Relaxed crystal structures

AlTiNbO6 (P42nm), relaxed in HSE06:
{"group": "P4_2nm", "cell": {"a": 4.568, "c": 8.828}, "sites": [["Al", "2a", 0, 0, 0], ["Ti", "2a", 0, 0, 0.3307], ["Nb", "2a", 0, 0, 0.666], ["O", "4c", 0.3009, 0.3009, -0.0011], ["O", "4c", 0.3048, 0.3048, 0.3375], ["O", "4c", 0.3086, 0.3086, 0.663]]}

AlSi4C4N (Cmc21), relaxed in HSE06:
{"group": "Cmc2_1", "cell": {"a": 3.076, "b": 26.644, "c": 5.033}, "sites": [["Al", "4a", 0, 0.2663, 0.012], ["N", "4a", 0, 0.2698, 0.3944], ["Si", "4a", 0, 0.0668, -0.0027], ["Si", "4a", 0, 0.4671, -0.0033], ["Si", "4a", 0, 0.6658, 0.0017], ["Si", "4a", 0, 0.8672, -0.0053], ["C", "4a", 0, 0.0659, 0.3733], ["C", "4a", 0, 0.4662, 0.3731], ["C", "4a", 0, 0.6651, 0.3715], ["C", "4a", 0, 0.8661, 0.3721]]}

LiOsAlH6 (R3), relaxed in HSE06:
{"group": "R3", "cell": {"a": 4.361, "c": 15.364}, "sites": [["Os", "3a", 0, 0, 0], ["Al", "3a", 0, 0, 0.3411], ["Li", "3a", 0, 0, 0.1682], ["H", "9b", -0.0527, 0.2759, 0.0683], ["H", "9b", -0.0041, -0.3045, -0.0708]]}

LiRuAlH6 (R3), relaxed in HSE06:
{"group": "R3", "cell": {"a": 4.352, "c": 15.268}, "sites": [["Ru", "3a", 0, 0, 0], ["Al", "3a", 0, 0, 0.3404], ["Li", "3a", 0, 0, 0.1677], ["H", "9b", -0.0322, 0.2895, 0.0678], ["H", "9b", 0.008, -0.3026, -0.0692]]}

Be2AlPSe2 (Cmc21), relaxed in HSE06:
{"group": "Cmc2_1", "cell": {"a": 3.722, "b": 19.307, "c": 6.111}, "sites": [["Al", "4a", 0, 0.775, 0], ["P", "4a", 0, 0.7855, 0.3794], ["Be", "4a", 0, 0.1092, -0.0108], ["Se", "4a", 0, 0.1051, 0.3627], ["Be", "4a", 0, 0.4472, -0.0046], ["Se", "4a", 0, 0.4452, 0.3658]]}

Be4AlPSe4 (Cmc21), relaxed in HSE06:
{"group": "Cmc2_1", "cell": {"a": 18.418, "b": 6.375, "c": 6.059}, "sites": [["Al", "4a", 0, 0.3453, 0], ["P", "4a", 0, 0.3094, 0.3809], ["Be", "8b", 0.2026, 0.3349, -0.0114], ["Be", "8b", 0.4002, 0.329, -0.0152], ["Se", "8b", 0.2001, 0.3354, 0.3609], ["Se", "8b", 0.3938, 0.3392, 0.3576]]}

Be2AlPSe2 (Cmc21), relaxed in HSE06:
{"group": "Cmc2_1", "cell": {"a": 11.131, "b": 6.426, "c": 6.116}, "sites": [["Al", "4a", 0, 0.3445, 0], ["P", "4a", 0, 0.312, 0.3797], ["Be", "8b", 0.337, 0.3307, -0.014], ["Se", "8b", 0.325, 0.3409, 0.3568]]}

Be3AlPSe3 (Pmc21), relaxed in HSE06:
{"group": "Pmc2_1", "cell": {"a": 7.386, "b": 6.391, "c": 6.084}, "sites": [["Al", "2a", 0, 0.3457, 0], ["P", "2a", 0, 0.3101, 0.3798], ["Be", "2b", 0.5, 0.337, -0.0107], ["Se", "2b", 0.5, 0.3358, 0.3598], ["Be", "4c", 0.2494, 0.8284, -0.0161], ["Se", "4c", 0.2629, 0.8398, 0.3567]]}

Be2AlPSe2 (P63mc), relaxed in HSE06:
{"group": "P6_3mc", "cell": {"a": 11.155, "c": 6.112}, "sites": [["Al", "6c", 0.7723, 0.2277, 0], ["P", "6c", 0.4519, 0.5481, 0.3734], ["Be", "6c", 0.4481, 0.5519, 0.022], ["Be", "6c", 0.1113, 0.8887, 0.0047], ["Se", "6c", 0.7776, 0.2224, 0.4004], ["Se", "6c", 0.1064, 0.8936, 0.376]]}

Be4AlAsSe4 (Cmc21), relaxed in HSE06:
{"group": "Cmc2_1", "cell": {"a": 18.613, "b": 6.416, "c": 6.101}, "sites": [["Al", "4a", 0, 0.3376, 0], ["As", "4a", 0, 0.304, 0.3905], ["Be", "8b", 0.2029, 0.336, -0.0002], ["Be", "8b", 0.3965, 0.3329, -0.0028], ["Se", "8b", 0.2011, 0.3354, 0.3715], ["Se", "8b", 0.3919, 0.3391, 0.3674]]}

Be3AlPSe3 (R3m), relaxed in HSE06:
{"group": "R3m", "cell": {"a": 3.718, "c": 36.229}, "sites": [["Al", "3a", 0, 0, 0], ["Se", "3a", 0, 0, 0.0684], ["Be", "3a", 0, 0, 0.7554], ["Se", "3a", 0, 0, 0.8162], ["Be", "3a", 0, 0, 0.5033], ["Se", "3a", 0, 0, 0.5642], ["Be", "3a", 0, 0, 0.2514], ["P", "3a", 0, 0, 0.3111]]}

Be3AlPSe3 (Pmn21), relaxed in HSE06:
{"group": "Pmn2_1", "cell": {"a": 3.712, "b": 14.821, "c": 5.223}, "sites": [["Al", "2a", 0, 0.0615, 0], ["P", "2a", 0, 0.9276, 0.7625], ["Be", "2a", 0, 0.318, -0.0071], ["Be", "2a", 0, 0.5613, -0.0095], ["Be", "2a", 0, 0.8068, -0.0141], ["Se", "2a", 0, 0.1979, 0.7327], ["Se", "2a", 0, 0.4392, 0.738], ["Se", "2a", 0, 0.6831, 0.7379]]}
